Relaxed structures from a DFT study of an O vacancy near the interface of amorphous Al2O3 on amorphous In3GaZn2O8

They can include metastable forms and reference structures, such as a clean host or a free molecule. Learned potentials proposed many of the starting structures, and made any amorphous part.

A periodic cell (Al104Ga20In60O315Zn40), relaxed in HSE06:
539
Lattice="11 11 0 -11 11 0 0 0 26.1985" pbc="T T T"
O -3.462 9.472 0.247
O 7.54 9.46 0.243
O 0.33 10.062 0.208
O 0.334 21.053 0.205
In -2.758 3.529 0.389
In -2.749 14.519 0.401
O -5.464 7.192 0.613
O 5.53 7.182 0.611
In 2.581 3.752 0.663
In 2.593 14.759 0.655
Zn -4.078 11.226 0.811
Zn 6.929 11.222 0.791
Zn -7.395 11.342 0.778
Zn 3.594 11.339 0.767
O -1.767 5.175 1.039
Ga -5.256 5.31 1.042
O -1.739 16.16 1.025
Ga -5.255 16.3 1.046
In 3.463 7.468 1.091
O 1.309 7.709 1.135
In -1.622 9.093 1.086
O -4.999 14.195 1.145
O 5.99 14.198 1.124
In 3.473 18.477 1.108
O 1.32 18.71 1.138
In -1.616 20.083 1.078
O 3.873 5.221 1.416
In 0.092 6.012 1.423
O 3.873 16.234 1.417
In 0.119 17.005 1.419
Zn 0.053 2.411 1.616
Zn 0.066 13.429 1.615
O -1.821 2.263 1.703
O 3.267 9.674 1.747
O -1.805 13.266 1.727
O -7.727 9.679 1.76
O -7.694 13.039 1.925
O 3.299 13.036 1.914
Zn -9.667 9.712 1.956
Zn 1.331 9.709 1.954
O 1.046 3.97 2.281
O 1.062 14.991 2.273
O -1.552 7.497 2.415
O -5.142 11.139 2.443
O 5.863 11.134 2.417
O -1.51 18.481 2.401
O -2.144 10.502 2.587
O 8.869 10.49 2.575
O -10.131 11.792 2.571
O 0.869 11.806 2.574
Zn -2.55 5.736 2.735
O -4.446 16.675 2.74
Zn -2.507 16.719 2.725
O -4.49 5.673 2.763
In -5.635 13.137 2.782
In 5.369 13.128 2.759
O 3.902 7.266 3.146
O -7.08 7.279 3.169
Zn 4.115 5.185 3.421
Zn 4.15 16.173 3.421
Zn -2.128 2.714 3.535
Ga -0.666 11.096 3.491
Ga 10.332 11.079 3.507
Ga -8.654 12.54 3.477
Ga 2.355 12.546 3.482
O 0.556 6.504 3.612
O 0.248 9.445 3.637
In 4.25 9.436 3.587
In -6.745 9.454 3.601
Zn -2.109 13.709 3.561
O 0.603 17.51 3.621
O 0.27 20.443 3.652
O -1.577 4.5 4.033
O -3.83 12.96 3.968
O 7.163 12.96 3.955
O -1.531 15.494 4.038
Ga -0.813 7.737 4.126
In 7.255 10.707 4.149
Ga -0.771 18.737 4.111
O -4.866 8.938 4.195
O 6.14 8.935 4.167
In -3.743 10.702 4.174
O -6.253 14.526 4.18
O 4.737 14.492 4.162
In 0.637 4.437 4.316
Zn 2.302 7.099 4.291
O 3.508 11.335 4.295
O -7.485 11.353 4.309
In 0.676 15.451 4.32
Zn 2.342 18.109 4.335
O -0.955 1.485 4.598
In -4.589 6.919 4.613
In 6.455 6.915 4.557
O -0.964 12.461 4.632
O 2.659 5.267 4.831
O 2.705 16.271 4.849
O 1.78 2.589 4.885
O 1.769 13.587 4.892
O -2.476 7.149 5.015
O -2.44 18.155 4.992
O 2.927 8.69 5.232
O -8.05 8.716 5.274
Zn 1.173 9.492 5.394
Zn 1.183 20.492 5.433
O -2.21 10.169 5.633
O 8.819 10.192 5.585
In -4.675 13.917 5.612
In 6.284 13.895 5.609
O -4.18 5.02 5.694
O -4.106 16.015 5.658
O -0.182 8.112 5.902
O -0.159 19.107 5.897
O -4.68 11.473 6.01
O 6.321 11.486 5.981
In -2.059 4.982 6.066
Zn -6.682 11.544 6.063
Zn 4.31 11.504 6.054
In -2.007 16 6.066
In 3.117 3.884 6.216
O 5.179 6.955 6.229
O 0.099 4.88 6.282
O -5.814 7.021 6.341
In 3.09 14.901 6.265
O 0.15 15.9 6.301
Zn 1.158 1.603 6.51
In -1.853 12.046 6.503
In 9.157 12.074 6.47
Zn 1.151 12.595 6.527
O -6.452 13.427 6.616
O 4.493 13.397 6.61
O -2.92 2.96 6.738
O -2.888 13.956 6.759
In -2.11 19.425 6.82
In -2.149 8.409 6.864
O -9.88 10.69 6.896
O 1.159 10.661 6.882
Zn 0.356 6.588 7.068
In 3.881 8.23 7.114
Zn 0.39 17.623 7.103
In -7.12 8.327 7.187
Zn -5.164 5.497 7.335
Zn -5.124 16.496 7.271
O -0.413 2.149 7.409
O -0.412 13.054 7.493
O -1.681 6.42 7.647
O 4.318 10.255 7.6
O -1.635 17.438 7.644
O -6.745 10.391 7.693
O 2.165 2.774 7.765
O 2.113 13.814 7.775
O 1.78 7.756 7.87
O 1.77 18.856 7.922
O 4.161 4.75 8.029
O 7.198 8.747 7.966
O -3.832 8.781 8.046
In -4.581 10.777 8.028
In 6.446 10.757 7.984
O 4.149 15.719 8.094
Ga 0.93 9.463 8.228
Ga 0.933 20.578 8.318
O -2.655 11.581 8.421
O 8.369 11.568 8.373
In 3.999 13.516 8.707
In -6.971 13.575 8.706
O -0.822 9.143 8.792
In 7.765 13.768 8.841
O -0.819 20.185 8.836
O -4.203 4.81 8.931
O -5.065 12.72 8.949
O 5.947 12.701 8.918
In -3.23 13.793 8.854
O -4.168 15.856 8.876
In 0.359 2.984 9.094
In 0.361 14.003 9.121
O 4.393 7.956 9.206
Zn -2.355 16.604 9.244
Zn -2.393 5.588 9.259
O -6.666 8.117 9.285
O -1.584 3.827 9.699
O -1.573 14.845 9.721
Zn 2.233 7.505 9.836
O 1.834 9.619 9.84
In 3.968 10.056 9.841
In -4.482 8.202 9.944
In 6.585 8.153 9.867
O -9.175 9.788 9.922
In -7.088 10.197 9.945
Zn 2.28 18.566 9.853
In 4.807 5.328 9.961
O 3.296 12.012 9.956
In 4.801 16.196 10.066
O -0.073 1.253 10.216
O -4.978 10.244 10.226
O 6.07 10.163 10.157
In -1.726 11.096 10.195
In 9.28 11.085 10.171
Ga -0.88 8.051 10.337
O -7.765 12.238 10.312
O -0.1 12.291 10.331
O 1.797 3.784 10.354
O -2.531 7.204 10.409
O 1.777 14.783 10.407
O -2.494 18.195 10.415
Ga -0.86 19.078 10.368
O 0.492 6.906 10.629
O -6.31 14.386 10.644
Zn 1.557 11.434 10.661
O 4.578 14.245 10.714
O 0.531 17.962 10.663
Zn 5.939 12.611 10.919
O -3.028 12.694 10.898
O 7.954 12.659 10.858
Zn -5.024 12.68 10.953
O 3.18 6.311 11.076
O -5.029 6.519 11.139
O 6.005 6.538 11.131
Zn -9.539 11.489 11.086
O 3.191 17.327 11.06
Ga -7.942 13.836 11.418
O -1.18 9.515 11.518
O -1.199 20.524 11.543
Ga 2.95 13.841 11.586
In 1.398 5.302 11.831
In -1.842 2.97 11.876
In -1.793 13.989 11.896
In 1.39 16.357 11.864
O 3.711 9.516 12.011
Zn -3.165 6.399 12.145
O -7.287 9.564 12.062
Zn -3.153 17.419 12.163
In -6.544 7.494 12.303
In 4.479 7.478 12.302
O 2.1 12.36 12.303
O -0.221 4.05 12.362
O -0.171 15.018 12.452
O -3.117 4.533 12.589
O -3.055 15.557 12.633
O -4.785 8.565 12.692
O 6.21 8.55 12.738
O 5.337 12.213 12.692
O -5.708 12.255 12.695
O 2.85 3.947 12.829
Zn 5.493 10.33 12.821
Zn -5.498 10.355 12.805
O 2.883 15.163 12.855
O -1.025 1.417 13.253
Ga -1.095 8.954 13.296
O -0.974 12.424 13.31
Ga -1.103 19.974 13.318
Ga 0.868 1.346 13.358
O -2.334 7.581 13.497
O -2.325 18.585 13.524
Ga 0.847 12.448 13.606
O 0.604 8.344 13.717
In -8.575 9.449 13.687
In 2.44 9.415 13.651
O 0.595 19.391 13.771
O 0.928 5.609 14.002
O 3.384 7.5 14.002
O 0.865 16.686 14.025
O 3.394 18.538 14.022
Al -0.051 4.168 14.092
Ga -5.107 13.043 14.217
Ga 5.888 13.027 14.217
Al -0.045 15.223 14.181
Al -3.506 4.204 14.277
O -5.335 14.885 14.251
O 5.654 14.87 14.259
Al -3.495 15.212 14.302
Zn 3.803 4.386 14.371
Zn 3.833 15.472 14.398
O 1.345 10.943 14.548
O -3.299 13.412 14.456
O 7.689 13.413 14.461
O 0.916 2.791 14.596
In -3.893 8.511 14.585
In 7.11 8.515 14.61
O -9.616 11.006 14.582
O -4.651 10.465 14.671
O 6.34 10.459 14.693
O 0.945 13.885 14.749
O -1.574 9.933 14.81
O 9.411 9.94 14.836
Al 0.739 7.044 14.924
O -1.56 4.49 14.963
Al 0.723 18.096 14.977
O -1.553 15.48 15.081
In -1.854 12.082 15.21
In 9.151 12.087 15.171
O -3.73 5.684 15.352
O -3.728 16.683 15.378
O 3.041 9.354 15.716
O -0.81 7.235 15.827
O -7.95 9.383 15.753
O 4.028 5.747 15.896
Al -2.026 5.932 15.913
Al -7.375 7.635 15.869
Al 3.614 7.604 15.851
O -5.382 7.68 15.945
O 5.602 7.663 15.945
O -5.758 12.565 15.932
O 5.247 12.566 15.944
O 4.044 16.774 15.924
O -0.815 18.262 15.888
Al -2.042 16.97 15.975
O 3.01 3.503 16.209
O 1.896 6.851 16.209
O 1.91 17.879 16.229
Al 1.194 2.609 16.345
Al -1.236 8.947 16.282
Al -9.182 10.55 16.286
Al 1.816 10.516 16.256
Al -4.852 11.062 16.295
Al 6.154 11.063 16.312
O 3.013 14.53 16.293
Al -1.251 19.976 16.322
Al 5.743 5.841 16.391
Al -5.233 5.854 16.399
Al 1.225 13.644 16.516
O -0.623 2.068 16.625
O -2.929 8.495 16.607
O 8.058 8.473 16.626
Al 2.357 5.162 16.684
O -0.617 13.068 16.686
Al 2.373 16.195 16.708
O -3.175 11.418 16.781
O 7.838 11.404 16.786
O 0.279 9.711 16.924
O 2.05 12.135 16.871
O -8.982 12.174 16.918
Al -6.471 13.864 16.95
O 0.277 20.736 16.945
O 0.664 4.255 16.99
Al 4.546 13.872 16.961
O 0.647 15.324 17.036
O -5.28 15.175 17.225
O 5.741 15.183 17.229
Al -1.207 3.558 17.397
O -5.508 9.85 17.394
O 5.485 9.838 17.394
Al -1.229 14.595 17.376
O -2.097 5.142 17.496
Al -4.462 8.281 17.485
Al 6.515 8.263 17.491
O -2.116 16.177 17.558
O -2.965 13.902 17.822
O 8.049 13.884 17.833
O 3.832 7.741 17.86
O -7.161 7.763 17.869
O -4.367 6.415 17.955
O -4.4 17.402 17.965
Al -3.721 4.459 18.101
Al -3.749 15.47 18.113
O -8.423 10.289 18.227
O 2.58 10.259 18.208
Al -6.931 9.421 18.334
Al 4.069 9.396 18.335
Al -3.091 12.246 18.336
Al 7.917 12.23 18.34
O 2.532 5.287 18.438
O 4.198 13.04 18.455
O -6.806 13.054 18.456
O 2.533 16.316 18.459
Al 0.824 9.625 18.663
Al 2.536 12.137 18.703
Al -8.468 12.171 18.73
Al 0.821 20.641 18.682
O 1.423 13.584 18.785
O 1.434 2.584 18.928
Al 2.686 6.951 18.942
Al 2.689 17.979 18.952
Al 1.107 4.362 19.109
O 1.314 8.003 19.148
Al 1.085 15.386 19.076
O -0.803 3.5 19.185
O 6.789 8.546 19.245
O -4.193 8.556 19.241
O -4.541 11.634 19.157
O 6.46 11.621 19.155
O -0.801 14.51 19.173
O 1.314 19.023 19.171
O -0.852 9.106 19.276
O -0.864 20.109 19.274
O 0.034 5.757 19.432
O -1.678 11.901 19.352
O 9.323 11.906 19.372
O 0.025 16.776 19.446
O 0.777 11.219 19.547
Al -0.12 12.866 19.521
Al -0.117 1.867 19.585
O -10.242 11.21 19.599
Al -3.798 6.824 19.683
Al -3.811 17.82 19.693
O -3.507 4.767 19.858
Al -0.343 7.448 19.897
O -3.526 15.767 19.87
Al -1.584 16.062 19.936
Al -0.357 18.459 19.908
Al -1.573 5.053 19.95
O -2.082 6.822 20.014
Al -5.934 12.574 19.967
Al 5.066 12.568 19.963
O -2.098 17.829 20.026
O -6.489 9.392 20.13
O 4.505 9.386 20.129
Al -4.642 10.02 20.277
Al 6.358 10.016 20.275
Al -1.533 10.373 20.251
Al 9.475 10.376 20.265
O -7.652 11.91 20.404
O 3.335 11.904 20.393
O 3.405 6.795 20.546
O 3.415 17.803 20.547
O 1.808 4.355 20.936
O -5.082 6.419 20.865
O 5.905 6.418 20.877
O 1.817 15.332 20.899
O -3.046 10.236 21.05
O 7.954 10.229 21.05
O -5.11 13.867 20.974
O 5.897 13.866 20.965
O 0.405 1.912 21.329
Al -6.193 7.797 21.287
Al 4.8 7.799 21.281
O 0.434 12.92 21.259
Al -4.886 15.666 21.327
Al 6.119 15.666 21.318
Al 0.937 11.207 21.449
O -5.441 11.399 21.38
O 5.552 11.399 21.374
O 2.059 9.844 21.546
Al -7.221 10.514 21.476
Al 3.774 10.51 21.468
Al -10.075 11.198 21.492
O -1.177 4.652 21.63
O 0.141 7.439 21.611
O -8.935 9.848 21.566
O -1.188 15.658 21.619
Al 2.92 16.52 21.639
O 0.126 18.451 21.621
Al 2.922 5.532 21.669
O -0.608 10.43 21.729
O 10.382 10.413 21.756
O -4.858 8.824 21.953
O 6.136 8.826 21.951
Al 1.348 3.119 22.105
Al 1.348 14.117 22.083
O 4.335 4.597 22.228
O 4.338 15.599 22.211
Al -4.511 12.711 22.304
Al 6.489 12.709 22.298
Al 1.673 8.175 22.389
Al 1.675 19.17 22.39
Al 0.092 5.774 22.523
Al 0.08 16.774 22.509
O -7.4 8.278 22.581
O 3.598 8.282 22.576
Al -3.472 9.608 22.639
Al 7.526 9.601 22.638
O -2.854 13.319 22.695
O 8.146 13.316 22.695
O -3.842 4.875 22.831
O 1.861 6.334 22.826
O -3.845 15.874 22.836
O 1.855 17.317 22.796
Al -2.197 4.127 22.982
O -8.268 13.427 23.025
O 2.733 13.434 23.011
Al -2.197 15.13 22.98
O 0.614 4.071 23.348
O -7.037 10.937 23.288
O 3.955 10.934 23.278
O 0.602 15.059 23.327
Al -0.58 10.019 23.422
O 0.989 11.431 23.425
Al -0.592 20.993 23.445
O -2.055 8.925 23.455
O -10.005 11.413 23.454
Al -6.882 14.408 23.524
Al 4.119 14.415 23.512
O -2.069 19.908 23.468
O -3.994 11.105 23.556
O 7.002 11.101 23.55
O -1.224 5.913 23.747
O -5.439 13.394 23.693
O 5.559 13.396 23.683
O -1.226 16.898 23.748
O 0.705 8.82 23.856
Al -8.372 11.864 23.886
Al 2.621 11.87 23.869
O 0.707 19.804 23.861
O 4.966 6.45 24.099
O -6.029 6.451 24.094
Al -4.481 5.782 24.234
Al -6.894 7.917 24.212
Al 4.099 7.915 24.208
Al -4.49 16.769 24.24
Al -5.608 10.819 24.337
Al 5.385 10.811 24.326
Al -2.473 12.527 24.257
Al 8.524 12.518 24.255
Al -1.792 7.406 24.401
Al -1.797 18.387 24.41
O -1.676 3.374 24.604
O -1.192 11.333 24.559
O 9.801 11.323 24.567
O -1.677 14.372 24.604
O -3.486 7.142 24.825
O -5.652 9.116 24.805
O 5.346 9.109 24.801
O -3.489 18.12 24.84
Al 0.06 3.825 24.975
Al 0.061 14.828 24.964
O 2.777 8.06 25.346
O -7.008 14.387 25.309
O 3.994 14.392 25.297
Al 0.513 0.588 25.356
Al 0.509 11.595 25.354
O 2.786 19.056 25.352
O 2.327 11.609 25.543
O -4.411 4.653 25.593
Al 0.973 8.412 25.619
O -8.667 11.61 25.561
O 7.438 12.795 25.64
Al -5.329 13.585 25.596
Al 5.663 13.572 25.584
O -4.425 15.628 25.59
Al 0.983 19.403 25.622
O -3.555 12.796 25.651
O -0.787 7.787 25.79
Al -4.494 8.227 25.81
Al 6.501 8.217 25.81
O -5.825 11.763 25.831
O 5.166 11.758 25.817
O -0.78 18.776 25.787
O 0.428 2.305 25.856
O 0.426 13.31 25.855
O 1.002 4.918 25.99
O 1.015 15.919 25.971
